Relaxed structures from a DFT study of interstitial O in amorphous InGaZnO4

They can include metastable forms and reference structures, such as a clean host or a free molecule. Learned potentials proposed many of the starting structures, and made any amorphous part.

A periodic cell (Ga24In24O97Zn24), relaxed in r2SCAN:
169
Lattice="12.9318 0 0 0 12.9318 0 0 0 12.9318" pbc="T T T"
O 10.593 7.829 0
O 11.119 1.618 0.107
In 7.751 3.482 0.154
Zn 2.456 9.776 0.155
O 0.142 6.197 0.318
In 6.492 7.106 0.331
Zn 11.117 6.04 0.373
O 7.92 1.382 0.495
O 1.648 11.677 0.472
O 2.407 1.43 0.588
O 7.845 5.538 0.685
O 0.738 9.125 0.727
O 5.016 0.981 0.828
Ga 1.499 3.023 0.828
Ga 3.297 5.444 0.753
Ga 0.011 10.84 1.03
O 3.891 8.856 1.084
O 4.982 5.809 1.282
In 5.584 10.225 1.318
In 11.034 3.248 1.524
Ga 0.545 7.516 1.541
Ga 8.668 11.567 1.578
Zn 10.431 8.605 1.735
Zn 2.638 12.804 1.766
O 6.844 8.653 1.887
O 0.078 2.73 1.982
O 8.947 3.335 1.998
O 2.39 4.244 1.95
O 6.847 11.854 1.969
O 10.867 5.325 2.221
O 1.955 6.673 2.377
O 9.565 10.182 2.398
O 4.033 11.429 2.359
O 9.629 12.873 2.485
In 8.755 5.428 2.558
In 8.388 1.501 2.806
O 12.207 8.085 2.798
O 12.551 11.078 2.778
In 5.26 0.214 2.927
Zn 5.334 5.421 3.071
O 9.393 7.434 3.069
O 6.419 1.899 3.209
O 3.057 0.847 3.37
Ga 1.482 4.998 3.395
In 8.042 8.97 3.548
Zn 10.824 11.665 3.492
O 2.339 9.152 3.675
Ga 0 2.373 3.821
O 11.125 2.723 3.826
O 7.118 5.059 3.826
Ga 2.923 7.442 3.764
Zn 0.343 9.587 3.801
Zn 3.253 2.685 3.928
Ga 3.602 10.512 3.93
In 11.178 6.573 3.954
O 4.679 7.037 3.993
O 4.539 4.008 4.246
O 1.482 3.341 4.329
O 5.232 9.778 4.316
O 12.847 5.418 4.366
O 0.258 0.74 4.605
In 6.42 3.198 4.834
O 9.493 5.176 4.919
O 2.37 5.945 4.867
Ga 2.007 0.287 4.954
O 8.519 2.257 4.999
O 8.206 10.371 5.008
O 5.424 12.565 4.962
Ga 10.03 3.345 5.134
O 2.602 11.501 5.086
O 7.241 7.622 5.223
Ga 5.426 8.239 5.327
O 10.674 11.994 5.363
Ga 7.649 5.798 5.559
Zn 6.469 11.054 5.564
Zn 4.216 5.579 5.712
O 0.24 9.591 5.696
O 3.07 1.524 5.871
Ga 0.882 5.444 5.989
O 11.283 7.187 5.96
Zn 12.114 12.884 6.209
O 6.173 4.869 6.309
Ga 9.395 11.116 6.404
Zn 8.061 1.23 6.63
O 4.365 7.406 6.581
Zn 1.568 10.726 6.576
In 4.804 0.595 6.665
O 6.261 2.147 6.689
Ga 12.641 8.201 6.704
O 7.805 12.213 6.811
O 10.522 3.558 6.873
O 0.596 3.868 6.886
O 6.016 9.518 6.896
O 0.99 12.602 6.948
In 10.393 5.677 7.094
O 3.414 4.571 7.244
O 0.85 6.769 7.241
In 7.846 8.436 7.203
O 9.618 9.386 7.157
In 2.307 2.768 7.32
O 8.418 6.221 7.273
In 5.303 3.741 7.958
O 2.536 10.002 8.023
O 11.741 1.073 8.076
In 4.278 8.881 8.053
O 10.259 11.651 8.105
In 12.103 3.257 8.319
O 4.117 1.954 8.355
O 12.397 8.716 8.447
O 5.169 12.413 8.374
O 8.524 1.168 8.637
Zn 2.801 5.801 8.675
Zn 10.746 9.814 8.73
O 11.523 5.32 8.759
In 0.636 0.162 8.935
Ga 10.22 0.353 8.914
In 7.187 12.285 8.85
O 1.238 2.292 9.07
Zn 12.792 6.693 9.101
O 7.307 7.78 9.089
Zn 7.792 5.909 9.23
O 3.027 7.566 9.264
O 6.718 4.176 9.473
In 1.284 9.412 9.592
Ga 4.462 0.697 9.747
O 4.001 4.457 9.796
O 0.176 11.221 9.771
Zn 7.52 2.308 9.989
O 5.125 9.302 10.005
O 7.721 10.692 9.976
O 1.274 5.351 10.109
O 11.254 2.956 10.217
Ga 6.929 9.06 10.349
O 3.144 12.325 10.252
O 6.309 0.736 10.491
O 9.264 5.859 10.501
In 2.264 3.488 10.641
O 10.256 9.315 10.57
O 10.214 12.78 10.712
O 0.221 7.85 10.811
Ga 10.062 4.253 10.919
Ga 5.452 4.637 10.913
Zn 4.199 10.804 10.896
O 0.175 0.652 11.083
O 3.577 1.76 11.112
In 3.972 7.721 11.101
O 2.679 9.553 11.22
Zn 9.271 10.868 11.181
Zn 11.955 11.934 11.171
O 8.711 3.007 11.287
O 5.627 6.378 11.358
Zn 9.312 7.633 11.359
Ga 1.035 6.397 11.646
Ga 12.158 2.218 11.657
In 2.087 0.215 11.839
Zn 11.803 8.943 11.788
O 7.61 8.405 11.919
O 0.696 3.24 12.099
O 5.853 3.34 12.167
Zn 9.519 0.801 12.375
O 2.689 6.64 12.407
O 5.334 11.253 12.408
O 3.242 3.886 12.595
O 10.803 4.341 12.59
O 11.702 10.764 12.644
In 6.54 12.917 12.623
O 8.565 11.833 12.692
Ga 4.313 2.342 12.764
O 4.84 8.516 12.906

A periodic cell (Ga24In24O97Zn24), relaxed in HSE06:
169
Lattice="12.9318 0 0 0 12.9318 0 0 0 12.9318" pbc="T T T"
O 11.108 1.636 0.092
Zn 2.466 9.783 0.136
In 7.739 3.478 0.153
O 0.147 6.244 0.306
In 6.483 7.099 0.325
Zn 11.138 6.045 0.388
O 7.901 1.385 0.494
O 1.668 11.692 0.458
O 2.398 1.436 0.57
Ga 3.308 5.43 0.732
O 7.819 5.524 0.698
O 4.996 0.968 0.832
Ga 1.488 3.02 0.829
O 0.781 9.147 0.781
O 3.928 8.874 1.044
Ga 0.041 10.853 1.03
O 4.974 5.812 1.287
In 5.594 10.225 1.335
In 11.027 3.252 1.517
Ga 0.55 7.532 1.554
Ga 8.652 11.571 1.587
Zn 10.425 8.604 1.736
Zn 2.697 12.821 1.737
O 2.345 4.278 1.921
O 6.84 8.653 1.892
O 0.06 2.709 1.965
O 8.947 3.332 1.987
O 6.841 11.851 1.986
O 10.857 5.323 2.229
O 1.929 6.69 2.421
O 9.547 10.181 2.389
O 4.044 11.423 2.382
In 8.753 5.425 2.55
O 9.608 12.881 2.483
In 8.389 1.514 2.803
O 12.192 8.085 2.795
O 12.546 11.084 2.768
In 5.273 0.199 2.951
Zn 5.335 5.431 3.077
O 9.385 7.426 3.067
O 6.43 1.873 3.23
O 3.08 0.854 3.371
Ga 1.469 5.012 3.397
In 8.043 8.96 3.545
Zn 10.815 11.668 3.476
O 2.34 9.149 3.718
Ga 12.924 2.361 3.8
O 11.123 2.725 3.82
O 7.126 5.054 3.819
Ga 2.911 7.439 3.798
Zn 0.338 9.596 3.801
In 11.173 6.577 3.95
Ga 3.597 10.511 3.949
Zn 3.244 2.692 3.951
O 4.666 7.032 4.009
O 4.551 3.999 4.242
O 1.465 3.342 4.297
O 5.216 9.77 4.341
O 12.84 5.43 4.376
O 0.27 0.742 4.595
In 6.426 3.202 4.824
Ga 2.017 0.294 4.93
O 9.49 5.177 4.911
O 2.366 5.928 4.88
O 8.524 2.264 4.997
O 8.197 10.358 4.997
O 5.415 12.555 4.979
Ga 10.032 3.352 5.125
O 2.597 11.514 5.092
O 7.239 7.614 5.226
Ga 5.427 8.23 5.335
O 10.658 11.985 5.35
Ga 7.657 5.794 5.552
Zn 6.462 11.034 5.571
Zn 4.22 5.572 5.719
O 0.223 9.606 5.695
O 3.052 1.518 5.889
O 11.265 7.205 5.945
Ga 0.874 5.446 5.993
Zn 12.112 12.857 6.185
O 6.195 4.849 6.303
Ga 9.386 11.109 6.394
Zn 8.045 1.217 6.618
O 4.373 7.397 6.586
Zn 1.562 10.732 6.583
In 4.796 0.6 6.663
O 6.252 2.141 6.664
Ga 12.623 8.217 6.696
O 7.808 12.201 6.815
O 10.547 3.583 6.85
O 0.626 3.875 6.904
O 6.014 9.494 6.908
O 0.954 12.593 6.968
In 10.399 5.69 7.075
O 0.827 6.79 7.214
In 7.837 8.42 7.201
O 9.585 9.392 7.162
In 2.322 2.769 7.343
O 3.449 4.548 7.255
O 8.43 6.216 7.264
In 5.323 3.721 7.943
O 2.531 9.966 8.015
O 11.711 1.103 8.095
In 4.272 8.86 8.056
O 10.275 11.653 8.086
In 12.097 3.282 8.31
O 4.133 1.951 8.354
O 12.4 8.74 8.438
O 5.177 12.431 8.363
O 8.507 1.147 8.641
O 11.542 5.343 8.716
Zn 2.848 5.768 8.71
Zn 10.73 9.806 8.722
In 7.176 12.277 8.843
In 0.58 0.195 8.924
Ga 10.205 0.341 8.91
O 1.242 2.292 9.071
Zn 12.822 6.703 9.08
O 7.329 7.775 9.086
Zn 7.807 5.9 9.224
O 3.07 7.537 9.265
O 6.704 4.167 9.465
In 1.282 9.445 9.594
Ga 4.469 0.696 9.753
O 3.992 4.426 9.81
O 0.213 11.257 9.787
Zn 7.519 2.296 10.002
O 5.133 9.285 9.996
O 7.702 10.696 9.975
O 1.283 5.358 10.121
O 11.268 2.998 10.219
Ga 6.932 9.049 10.341
O 3.203 12.316 10.304
O 6.303 0.727 10.504
O 9.279 5.854 10.492
O 10.244 9.327 10.569
In 2.254 3.487 10.655
O 10.213 12.771 10.707
O 0.236 7.874 10.798
Ga 10.056 4.255 10.94
Ga 5.446 4.62 10.91
Zn 4.233 10.781 10.919
O 0.177 0.672 11.083
O 3.562 1.765 11.104
In 3.981 7.713 11.099
O 2.689 9.538 11.204
Zn 9.251 10.882 11.172
Zn 11.962 11.947 11.175
O 8.699 3.025 11.293
O 5.613 6.356 11.366
Zn 9.309 7.632 11.359
Ga 1.046 6.426 11.639
Ga 12.156 2.233 11.652
In 2.082 0.219 11.821
Zn 11.787 8.945 11.776
O 7.598 8.382 11.909
O 0.693 3.246 12.102
O 5.849 3.332 12.169
Zn 9.518 0.782 12.397
O 2.696 6.637 12.405
O 5.368 11.236 12.433
O 3.248 3.874 12.597
O 10.802 4.35 12.603
O 11.746 10.761 12.639
In 6.529 12.919 12.636
O 8.562 11.843 12.704
Ga 4.307 2.329 12.753
O 10.59 7.829 12.928
O 4.841 8.502 12.896

A periodic cell (Ga24In24O97Zn24, charge -1, net moment 1 μB), relaxed in r2SCAN:
169
Lattice="12.9318 0 0 0 12.9318 0 0 0 12.9318" pbc="T T T"
O 10.606 7.83 0
O 11.093 1.617 0.093
In 7.771 3.476 0.14
Zn 2.474 9.691 0.2
O 0.145 6.175 0.306
In 6.514 7.133 0.298
Zn 11.115 6.038 0.366
O 7.936 1.374 0.476
O 1.655 11.657 0.5
O 2.422 1.429 0.615
Ga 3.273 5.436 0.738
O 7.819 5.534 0.688
O 0.683 9.092 0.668
O 5.055 1.034 0.866
Ga 1.478 3.006 0.868
Ga 0.017 10.827 1.037
In 5.494 10.182 1.249
O 4.916 5.916 1.31
In 11.035 3.251 1.512
Ga 0.509 7.496 1.536
O 3.709 8.95 1.469
Ga 8.633 11.535 1.573
Zn 10.428 8.595 1.741
Zn 2.603 12.805 1.811
O 2.304 4.31 1.931
O 6.836 8.658 1.885
O 6.809 11.814 1.906
O 0.041 2.609 1.955
O 8.949 3.337 1.988
O 10.867 5.324 2.213
O 1.973 6.753 2.377
O 9.556 10.169 2.396
O 4.045 11.5 2.382
O 9.609 12.839 2.478
In 8.751 5.432 2.55
In 8.427 1.503 2.814
O 12.194 8.083 2.797
O 12.551 11.052 2.786
In 5.277 0.229 2.913
Ga 3.303 7.891 2.965
Zn 5.314 5.434 3.08
O 9.393 7.428 3.075
O 6.46 1.886 3.212
O 3.011 0.847 3.414
Ga 1.563 5.096 3.469
In 8.021 8.959 3.54
Zn 10.817 11.634 3.486
O 2.349 9.282 3.715
Ga 12.914 2.355 3.808
O 11.105 2.723 3.816
O 7.109 5.066 3.808
Zn 0.378 9.557 3.809
O 4.635 7.094 3.918
Zn 3.22 2.688 3.971
In 11.18 6.565 3.966
Ga 3.612 10.631 3.979
O 4.549 3.983 4.205
O 1.445 3.329 4.277
O 5.21 9.786 4.311
O 12.85 5.442 4.38
O 0.221 0.735 4.641
In 6.418 3.194 4.823
O 9.484 5.174 4.913
Ga 1.971 0.312 5.009
O 8.527 2.253 5.005
O 2.376 5.791 4.977
O 8.202 10.364 4.998
O 5.439 12.569 4.952
Ga 10.03 3.352 5.137
O 7.213 7.619 5.206
O 2.686 11.575 5.222
Ga 5.376 8.225 5.29
O 10.66 11.983 5.354
Ga 7.637 5.798 5.549
Zn 6.463 11.044 5.559
Zn 4.144 5.604 5.698
O 0.222 9.599 5.707
O 3.057 1.553 5.9
Ga 0.9 5.413 6.013
O 11.247 7.209 5.971
Zn 12.087 12.862 6.248
O 6.182 4.84 6.283
Ga 9.386 11.103 6.398
Zn 8.054 1.215 6.622
O 4.488 7.34 6.627
Zn 1.562 10.71 6.59
In 4.78 0.572 6.658
O 6.252 2.119 6.674
Ga 12.644 8.188 6.702
O 7.805 12.202 6.814
O 10.518 3.566 6.876
O 0.588 3.833 6.91
O 5.998 9.545 6.885
O 0.974 12.588 6.971
In 10.388 5.686 7.106
In 7.804 8.432 7.184
O 9.575 9.388 7.181
O 3.451 4.559 7.296
O 8.407 6.222 7.266
O 0.805 6.744 7.27
In 2.319 2.784 7.369
In 5.325 3.722 7.936
In 4.288 8.856 8.044
O 2.529 9.957 8.029
O 11.755 1.063 8.1
O 10.297 11.65 8.075
In 12.094 3.237 8.324
O 4.13 1.944 8.366
O 12.394 8.716 8.443
O 5.153 12.399 8.376
O 8.531 1.152 8.632
Zn 2.855 5.773 8.738
Zn 10.759 9.815 8.718
O 11.5 5.301 8.784
In 7.172 12.277 8.849
Ga 10.227 0.336 8.913
In 0.687 0.14 8.968
O 1.252 2.274 9.109
Zn 12.794 6.668 9.1
O 7.253 7.773 9.067
Zn 7.769 5.916 9.232
O 3.068 7.548 9.294
O 6.719 4.162 9.455
In 1.281 9.391 9.605
Ga 4.452 0.69 9.75
O 3.993 4.412 9.836
O 0.174 11.2 9.78
Zn 7.524 2.292 9.979
O 5.128 9.354 9.967
O 7.736 10.686 9.962
O 1.282 5.332 10.125
O 11.264 2.944 10.227
O 3.063 12.347 10.191
Ga 6.923 9.061 10.336
O 6.308 0.731 10.48
O 9.267 5.867 10.476
O 10.302 9.32 10.568
In 2.26 3.461 10.674
O 10.215 12.757 10.706
O 0.221 7.835 10.802
Ga 10.072 4.26 10.894
Ga 5.465 4.611 10.909
Zn 4.155 10.822 10.856
O 0.188 0.629 11.11
O 3.591 1.727 11.147
In 4.026 7.745 11.125
Zn 9.271 10.835 11.185
Zn 11.956 11.918 11.172
O 8.7 3.04 11.254
O 5.662 6.347 11.331
Zn 9.365 7.637 11.319
O 2.672 9.555 11.251
Ga 1.053 6.401 11.643
Ga 12.163 2.191 11.662
Zn 11.837 8.953 11.819
In 2.104 0.188 11.876
O 7.682 8.418 11.874
O 0.691 3.22 12.126
O 5.862 3.335 12.179
Zn 9.523 0.745 12.383
O 2.703 6.667 12.405
O 5.196 11.365 12.396
O 3.248 3.877 12.612
O 10.774 4.347 12.583
In 6.527 12.919 12.639
O 5.073 8.615 12.726
O 11.689 10.781 12.666
O 8.556 11.81 12.683
Ga 4.321 2.345 12.785

A periodic cell (Ga24In24O97Zn24, charge -1, net moment 1 μB), relaxed in HSE06:
169
Lattice="12.9318 0 0 0 12.9318 0 0 0 12.9318" pbc="T T T"
O 11.081 1.635 0.079
In 7.75 3.466 0.15
Zn 2.491 9.69 0.197
O 0.15 6.213 0.293
In 6.507 7.115 0.3
Zn 11.136 6.041 0.383
O 7.916 1.373 0.481
O 1.673 11.668 0.482
O 2.404 1.431 0.593
Ga 3.278 5.428 0.732
O 7.799 5.515 0.704
O 0.714 9.104 0.7
O 5.032 1.017 0.866
Ga 1.472 3.01 0.865
Ga 0.046 10.834 1.03
O 4.913 5.905 1.313
In 5.508 10.171 1.28
In 11.026 3.253 1.509
Ga 0.519 7.508 1.544
O 3.74 8.941 1.457
Ga 8.624 11.541 1.581
Zn 10.428 8.594 1.741
Zn 2.658 12.822 1.78
O 0.025 2.606 1.938
O 2.272 4.333 1.919
O 6.839 8.647 1.892
O 6.81 11.808 1.932
O 8.947 3.33 1.982
O 10.857 5.319 2.222
O 1.967 6.767 2.4
O 9.542 10.167 2.386
O 4.057 11.502 2.401
In 8.752 5.427 2.547
O 9.594 12.847 2.477
In 8.431 1.511 2.82
O 12.188 8.077 2.791
O 12.547 11.052 2.769
In 5.293 0.216 2.932
Ga 3.305 7.909 2.957
Zn 5.314 5.446 3.091
O 9.39 7.421 3.072
O 6.472 1.862 3.23
O 3.039 0.864 3.408
Ga 1.552 5.103 3.472
In 8.028 8.948 3.538
Zn 10.812 11.629 3.464
O 2.352 9.29 3.714
Ga 12.905 2.342 3.786
O 11.103 2.72 3.811
O 7.118 5.064 3.802
Zn 0.382 9.569 3.807
O 4.622 7.101 3.919
Zn 3.21 2.709 3.986
In 11.181 6.571 3.959
Ga 3.604 10.634 3.99
O 4.564 3.979 4.206
O 1.424 3.325 4.251
O 5.191 9.784 4.332
O 12.847 5.457 4.386
O 0.236 0.73 4.622
In 6.425 3.198 4.812
O 9.484 5.177 4.903
Ga 1.988 0.327 4.97
O 8.534 2.258 5.004
O 2.374 5.751 4.988
O 8.191 10.348 4.989
O 5.429 12.562 4.967
Ga 10.031 3.36 5.127
O 7.21 7.613 5.206
O 2.671 11.59 5.218
Ga 5.374 8.218 5.289
O 10.644 11.968 5.335
Ga 7.646 5.795 5.543
Zn 6.455 11.028 5.564
Zn 4.139 5.604 5.712
O 0.222 9.612 5.703
O 3.039 1.547 5.919
Ga 0.893 5.411 6.016
O 11.242 7.231 5.952
Zn 12.09 12.821 6.208
O 6.214 4.817 6.281
Ga 9.378 11.095 6.388
Zn 8.037 1.203 6.612
O 6.243 2.113 6.648
O 4.502 7.334 6.628
Zn 1.564 10.722 6.603
In 4.771 0.58 6.655
Ga 12.641 8.205 6.693
O 7.81 12.19 6.818
O 10.537 3.597 6.853
O 0.612 3.841 6.936
O 5.994 9.526 6.897
O 0.93 12.577 6.994
In 10.397 5.707 7.081
O 0.793 6.762 7.243
In 7.792 8.421 7.178
O 9.543 9.394 7.186
O 3.485 4.537 7.309
O 8.421 6.223 7.254
In 2.332 2.784 7.393
In 5.346 3.702 7.919
In 4.288 8.836 8.05
O 2.531 9.926 8.025
O 11.715 1.103 8.12
O 10.319 11.652 8.055
In 12.078 3.273 8.316
O 4.147 1.943 8.368
O 12.406 8.745 8.432
O 5.163 12.42 8.361
O 8.509 1.131 8.637
O 11.517 5.335 8.738
Zn 10.743 9.804 8.709
Zn 2.888 5.745 8.767
In 7.159 12.267 8.841
Ga 10.206 0.324 8.906
In 0.597 0.185 8.951
O 1.258 2.271 9.111
Zn 12.82 6.685 9.08
O 7.278 7.768 9.062
Zn 7.788 5.906 9.22
O 3.111 7.521 9.29
O 6.703 4.152 9.45
In 1.286 9.431 9.611
Ga 4.46 0.689 9.759
O 0.219 11.243 9.806
O 3.978 4.392 9.859
Zn 7.517 2.277 9.996
O 5.139 9.325 9.971
O 7.719 10.689 9.959
O 1.287 5.341 10.134
O 11.273 2.995 10.231
Ga 6.932 9.048 10.327
O 3.15 12.324 10.267
O 6.301 0.718 10.497
O 9.275 5.858 10.474
O 10.286 9.328 10.566
In 2.247 3.464 10.689
O 10.211 12.75 10.699
O 0.238 7.861 10.789
Ga 10.053 4.257 10.925
Ga 5.458 4.598 10.907
Zn 4.198 10.79 10.901
O 0.182 0.655 11.109
O 3.571 1.739 11.137
In 4.029 7.729 11.123
O 2.687 9.53 11.247
Zn 9.254 10.852 11.175
Zn 11.96 11.935 11.181
O 8.684 3.044 11.271
O 5.647 6.328 11.348
Zn 9.356 7.635 11.324
Ga 1.061 6.428 11.635
Ga 12.157 2.216 11.659
Zn 11.821 8.954 11.806
In 2.091 0.192 11.853
O 7.661 8.39 11.87
O 0.686 3.233 12.127
O 5.852 3.329 12.184
Zn 9.518 0.738 12.4
O 2.71 6.657 12.402
O 5.262 11.32 12.432
O 3.241 3.863 12.628
O 10.77 4.353 12.601
O 5.061 8.598 12.741
O 11.724 10.777 12.659
O 8.557 11.82 12.695
In 6.519 12.916 12.658
Ga 4.309 2.331 12.774
O 10.604 7.827 12.928

A periodic cell (Ga24In24O97Zn24, charge -2), relaxed in r2SCAN:
169
Lattice="12.9318 0 0 0 12.9318 0 0 0 12.9318" pbc="T T T"
O 10.722 7.805 -0.001
O 11.103 1.605 0.114
In 7.802 3.456 0.131
In 6.624 7.199 0.231
Zn 2.475 9.726 0.218
O 0.217 6.153 0.296
Zn 11.186 6.013 0.38
O 7.969 1.341 0.464
O 1.647 11.671 0.527
O 2.462 1.438 0.633
O 0.669 9.099 0.642
Ga 3.321 5.459 0.728
O 7.849 5.533 0.655
O 5.116 1.09 0.909
Ga 1.501 3.015 0.875
Ga 0.003 10.846 1.04
In 5.442 10.142 1.072
O 4.969 5.963 1.269
O 3.767 8.897 1.338
In 11.052 3.234 1.514
Ga 0.536 7.499 1.523
Ga 8.61 11.516 1.566
Zn 10.437 8.577 1.716
O 6.828 8.667 1.839
O 6.766 11.774 1.805
Zn 2.603 12.813 1.839
O 2.336 4.334 1.921
O 0.066 2.62 1.968
O 8.957 3.33 1.991
O 10.884 5.311 2.227
O 2.011 6.782 2.366
O 9.552 10.145 2.365
O 4.037 11.503 2.363
In 8.764 5.437 2.523
O 9.575 12.799 2.509
In 8.444 1.499 2.821
O 12.212 8.067 2.786
O 12.533 11.041 2.791
In 5.292 0.203 2.903
Ga 3.359 7.967 2.872
Zn 5.346 5.485 3.052
O 9.398 7.427 3.061
O 6.481 1.857 3.238
O 3.021 0.858 3.433
Ga 1.604 5.131 3.46
In 8.005 8.959 3.522
Zn 10.788 11.588 3.51
O 2.362 9.29 3.706
Ga 0.009 2.381 3.824
O 11.127 2.741 3.834
O 7.133 5.089 3.796
Zn 0.402 9.544 3.79
O 4.644 7.129 3.881
Zn 3.252 2.7 3.975
In 11.189 6.566 3.97
Ga 3.623 10.636 3.961
O 4.581 4.008 4.182
O 1.479 3.354 4.265
O 5.223 9.795 4.298
O 12.881 5.466 4.372
O 0.241 0.764 4.665
In 6.447 3.211 4.809
O 9.488 5.182 4.948
O 8.233 10.43 4.92
O 5.456 12.562 4.947
Ga 1.988 0.321 5.037
O 8.549 2.245 5.015
O 2.406 5.791 4.984
Ga 10.04 3.356 5.158
O 7.242 7.645 5.215
O 2.704 11.579 5.218
Ga 5.397 8.228 5.268
O 10.679 11.971 5.378
Zn 6.482 11.03 5.543
Ga 7.664 5.832 5.553
Zn 4.172 5.594 5.684
O 0.195 9.601 5.684
O 3.091 1.561 5.911
Ga 0.925 5.417 6.008
O 11.238 7.209 5.973
O 6.229 4.838 6.277
Zn 12.097 12.889 6.269
Ga 9.372 11.099 6.4
Zn 8.05 1.194 6.633
O 4.531 7.315 6.606
Zn 1.544 10.709 6.553
In 4.814 0.563 6.662
O 6.265 2.125 6.656
Ga 12.643 8.188 6.69
O 5.997 9.534 6.847
O 7.784 12.177 6.839
O 10.526 3.575 6.896
O 0.623 3.83 6.897
O 1.005 12.592 6.97
In 10.377 5.7 7.139
O 0.824 6.761 7.247
O 9.509 9.401 7.223
O 3.499 4.565 7.307
O 8.396 6.263 7.31
In 7.743 8.426 7.321
In 2.356 2.795 7.38
In 5.368 3.72 7.932
In 4.258 8.833 7.997
O 2.484 9.911 7.984
O 11.794 1.065 8.069
O 10.266 11.667 8.089
In 12.131 3.228 8.315
O 4.165 1.955 8.369
O 12.382 8.704 8.428
O 5.187 12.413 8.396
O 8.533 1.144 8.618
Zn 10.773 9.856 8.726
O 11.564 5.298 8.756
Zn 2.929 5.754 8.792
Ga 10.256 0.371 8.904
In 7.211 12.206 8.903
In 0.788 0.103 8.994
O 1.282 2.271 9.108
Zn 12.843 6.665 9.079
O 7.157 7.77 9.206
Zn 7.733 5.932 9.289
O 3.106 7.533 9.327
O 6.733 4.155 9.47
In 1.272 9.383 9.589
Ga 4.471 0.703 9.745
O 0.139 11.17 9.742
O 5.07 9.485 9.794
O 4.015 4.377 9.858
Zn 7.545 2.27 9.97
O 1.32 5.309 10.127
O 7.654 10.638 10.098
O 2.958 12.417 10.077
O 11.334 2.951 10.237
O 9.332 5.809 10.403
O 6.329 0.729 10.49
Ga 6.759 9.032 10.566
O 10.427 9.293 10.562
O 10.33 0.018 10.696
In 2.268 3.431 10.687
Zn 4.109 10.877 10.725
O 0.27 7.815 10.783
Ga 10.109 4.213 10.897
Ga 5.479 4.609 10.931
O 0.243 0.579 11.12
Zn 11.892 11.883 11.116
O 3.631 1.699 11.174
O 8.718 3.025 11.242
Zn 9.568 7.539 11.209
In 4.065 7.843 11.158
O 5.694 6.346 11.339
O 2.662 9.597 11.251
Zn 9.083 10.369 11.445
Ga 1.117 6.398 11.627
Ga 12.185 2.105 11.657
Zn 11.936 8.964 11.849
In 2.155 0.165 11.902
O 8.048 8.482 11.869
O 0.701 3.175 12.133
O 5.883 3.336 12.198
O 5.572 8.828 12.236
Zn 9.538 0.7 12.355
O 2.765 6.69 12.383
O 4.962 11.539 12.356
O 3.268 3.885 12.609
O 10.746 4.346 12.608
In 6.508 12.917 12.633
O 11.691 10.798 12.664
O 8.578 11.761 12.67
Ga 4.339 2.352 12.809
